Relaxed structures from a DFT study of Ga on Ti's site at the coherent twin boundary through the cations on (111) in TiN (Fm-3m)

They can include metastable forms and reference structures, such as a clean host or a free molecule. Learned potentials proposed many of the starting structures, and made any amorphous part.

A guest at one site (GaN126Ti125), relaxed in r2SCAN:
252
Lattice="8.9782 0 0 -4.4891 7.7754 0 0 0 34.3876" pbc="T T T"
Ga 1.496 0.864 1.134
Ti 5.985 3.456 1.144
Ti 1.496 6.048 1.149
Ti 4.515 0.864 1.156
Ti 7.456 0.864 1.156
Ti -0.013 3.478 1.156
Ti 3.006 3.478 1.156
Ti -1.484 6.025 1.156
Ti 4.476 6.025 1.156
N 0.022 1.715 2.352
N 2.971 1.715 2.352
N 5.985 1.732 2.374
N -1.5 4.318 2.374
N 1.496 4.319 2.369
N 4.493 4.318 2.374
N -2.993 6.936 2.352
N -0.001 6.912 2.369
N 2.993 6.912 2.369
Ti 1.496 2.597 3.602
Ti 4.507 2.602 3.587
Ti 7.464 2.602 3.587
Ti 0.007 5.188 3.581
Ti 2.986 5.188 3.581
Ti 5.985 5.162 3.587
Ti -1.492 7.773 3.602
Ti 1.496 7.767 3.581
Ti 4.484 7.773 3.602
N 1.496 0.864 4.823
N 4.489 0.867 4.819
N 7.482 0.867 4.819
N -0.003 3.454 4.819
N 2.996 3.454 4.819
N 5.985 3.456 4.831
N -1.499 6.046 4.819
N 1.496 6.048 4.826
N 4.492 6.046 4.819
Ti 0.006 1.724 6.042
Ti 2.987 1.724 6.042
Ti 5.985 1.725 6.038
Ti -1.494 4.321 6.038
Ti 1.496 4.319 6.041
Ti 4.486 4.321 6.038
Ti -2.993 6.918 6.042
Ti -0.001 6.912 6.041
Ti 2.994 6.912 6.041
N 5.985 0 7.233
N -1.497 2.592 7.229
N 1.496 2.594 7.233
N 4.489 2.592 7.229
N -2.993 5.183 7.229
N 0 5.184 7.233
N 2.993 5.184 7.233
N -1.495 7.774 7.233
N 4.487 7.774 7.233
Ti 1.496 0.864 8.525
Ti 4.49 0.865 8.527
Ti 7.481 0.865 8.527
Ti -0.001 3.455 8.527
Ti 2.994 3.455 8.527
Ti 5.985 3.456 8.529
Ti -1.497 6.047 8.527
Ti 1.496 6.048 8.526
Ti 4.49 6.047 8.527
N 2.994 -0.001 9.82
N 5.985 0 9.82
N 8.977 -0.001 9.82
N -1.496 2.592 9.819
N 1.496 2.593 9.82
N 4.489 2.592 9.819
N -2.993 5.184 9.819
N 0 5.184 9.82
N 2.992 5.184 9.82
Ti 0.001 1.728 11.008
Ti 2.992 1.728 11.008
Ti 5.985 1.728 11.006
Ti -1.496 4.32 11.006
Ti 1.496 4.32 11.008
Ti 4.489 4.32 11.006
Ti -2.993 6.912 11.008
Ti 0 6.911 11.008
Ti 2.992 6.911 11.008
N 1.496 0.864 12.228
N 4.489 0.864 12.228
N 7.482 0.864 12.228
N 0 3.456 12.228
N 2.993 3.456 12.228
N 5.985 3.456 12.227
N -1.497 6.047 12.228
N 1.496 6.048 12.229
N 4.489 6.047 12.228
Ti 0 0 13.466
Ti 2.992 0 13.466
Ti 5.985 0 13.467
Ti -1.497 2.592 13.468
Ti 1.496 2.591 13.466
Ti 4.489 2.592 13.468
Ti -2.993 5.183 13.468
Ti 0 5.184 13.467
Ti 2.992 5.184 13.467
N 0 1.728 14.681
N 2.993 1.728 14.681
N 5.985 1.728 14.68
N -1.496 4.32 14.68
N 1.496 4.32 14.681
N 4.489 4.32 14.68
N -2.993 6.912 14.681
N 0 6.911 14.681
N 2.993 6.911 14.681
Ti 1.496 0.864 15.896
Ti 4.49 0.864 15.896
Ti 7.481 0.864 15.896
Ti 0 3.456 15.896
Ti 2.993 3.456 15.896
Ti 5.985 3.456 15.896
Ti -1.496 6.047 15.896
Ti 1.496 6.048 15.897
Ti 4.489 6.047 15.896
N 0 0 17.121
N 2.993 0 17.121
N 5.985 0 17.122
N -1.496 2.592 17.122
N 1.496 2.592 17.121
N 4.489 2.592 17.122
N -2.993 5.184 17.122
N 0 5.184 17.122
N 2.993 5.184 17.122
Ti 0 1.728 18.346
Ti 2.993 1.728 18.346
Ti 5.985 1.728 18.346
Ti -1.496 4.32 18.346
Ti 1.496 4.319 18.346
Ti 4.489 4.32 18.346
Ti -2.993 6.911 18.346
Ti 0 6.912 18.346
Ti 2.993 6.912 18.346
N 1.496 0.864 19.563
N 4.489 0.864 19.562
N 7.482 0.864 19.562
N 0 3.456 19.562
N 2.993 3.456 19.562
N 5.985 3.456 19.563
N -1.496 6.047 19.562
N 1.496 6.048 19.563
N 4.489 6.047 19.562
Ti 0 0 20.777
Ti 2.993 0 20.777
Ti 5.985 0 20.777
Ti -1.496 2.592 20.777
Ti 1.496 2.592 20.777
Ti 4.489 2.592 20.777
Ti -2.993 5.184 20.777
Ti 0 5.183 20.777
Ti 2.993 5.183 20.777
N 0 1.728 22.015
N 2.993 1.728 22.015
N 5.985 1.728 22.015
N -1.497 4.32 22.015
N 1.496 4.319 22.015
N 4.489 4.32 22.015
N -2.993 6.911 22.015
N 0 6.912 22.015
N 2.993 6.912 22.015
Ti 1.496 0.864 23.233
Ti 4.489 0.864 23.235
Ti 7.482 0.864 23.235
Ti 0 3.456 23.235
Ti 2.992 3.456 23.235
Ti 5.985 3.456 23.234
Ti -1.496 6.048 23.235
Ti 1.496 6.048 23.231
Ti 4.489 6.048 23.235
N 0 0 24.424
N 2.993 0 24.424
N 5.985 -0.001 24.423
N -1.496 2.592 24.424
N 1.496 2.592 24.424
N 4.489 2.592 24.424
N -2.993 5.184 24.424
N 0 5.184 24.423
N 2.992 5.184 24.423
Ti 0 1.728 25.718
Ti 2.993 1.728 25.718
Ti 5.985 1.729 25.719
Ti -1.497 4.319 25.719
Ti 1.496 4.32 25.718
Ti 4.49 4.319 25.719
Ti -2.993 6.912 25.718
Ti 0.001 6.911 25.718
Ti 2.992 6.911 25.718
N 0.001 0 27.012
N 2.992 0 27.012
N 5.985 0.001 27.012
N -1.497 2.592 27.013
N 1.496 2.591 27.012
N 4.489 2.592 27.013
N -2.993 5.183 27.013
N -0.001 5.183 27.012
N 2.993 5.183 27.012
Ti 1.496 0.864 28.211
Ti 4.488 0.864 28.197
Ti 7.483 0.864 28.197
Ti 0 3.454 28.197
Ti 2.992 3.454 28.197
Ti 5.985 3.456 28.206
Ti -1.497 6.049 28.197
Ti 1.496 6.048 28.194
Ti 4.49 6.049 28.197
N -0.003 1.729 29.419
N 2.995 1.729 29.419
N 5.985 1.728 29.419
N -1.496 4.32 29.419
N 1.496 4.321 29.42
N 4.489 4.32 29.419
N -2.993 6.908 29.419
N 0.001 6.911 29.42
N 2.992 6.911 29.42
Ti 0.004 0.002 30.659
Ti 2.989 0.002 30.659
Ti 5.985 0.01 30.663
Ti -1.49 2.588 30.66
Ti 1.496 2.587 30.659
Ti 4.483 2.588 30.66
Ti -2.993 5.191 30.66
Ti -0.009 5.179 30.663
Ti 3.001 5.179 30.663
N 1.496 0.864 31.873
N 4.491 0.86 31.875
N 7.48 0.86 31.875
N 0.003 3.459 31.875
N 2.99 3.459 31.875
N 5.985 3.456 31.868
N -1.492 6.048 31.875
N 1.496 6.048 31.863
N 4.485 6.048 31.875
Ti -0.012 1.735 33.066
Ti 3.005 1.735 33.066
Ti 5.985 1.73 33.093
Ti -1.498 4.318 33.093
Ti 1.496 4.335 33.083
Ti 4.491 4.318 33.093
Ti -2.993 6.898 33.066
Ti 0.014 6.904 33.083
Ti 2.979 6.904 33.083
N 0.018 0.011 34.328
N 2.975 0.011 34.328
N -1.495 2.591 34.314
N 1.496 2.571 34.328
N 4.488 2.591 34.314
N -2.993 5.185 34.314
N 0.003 5.185 34.309
N 2.989 5.185 34.309
N 1.496 7.772 34.309
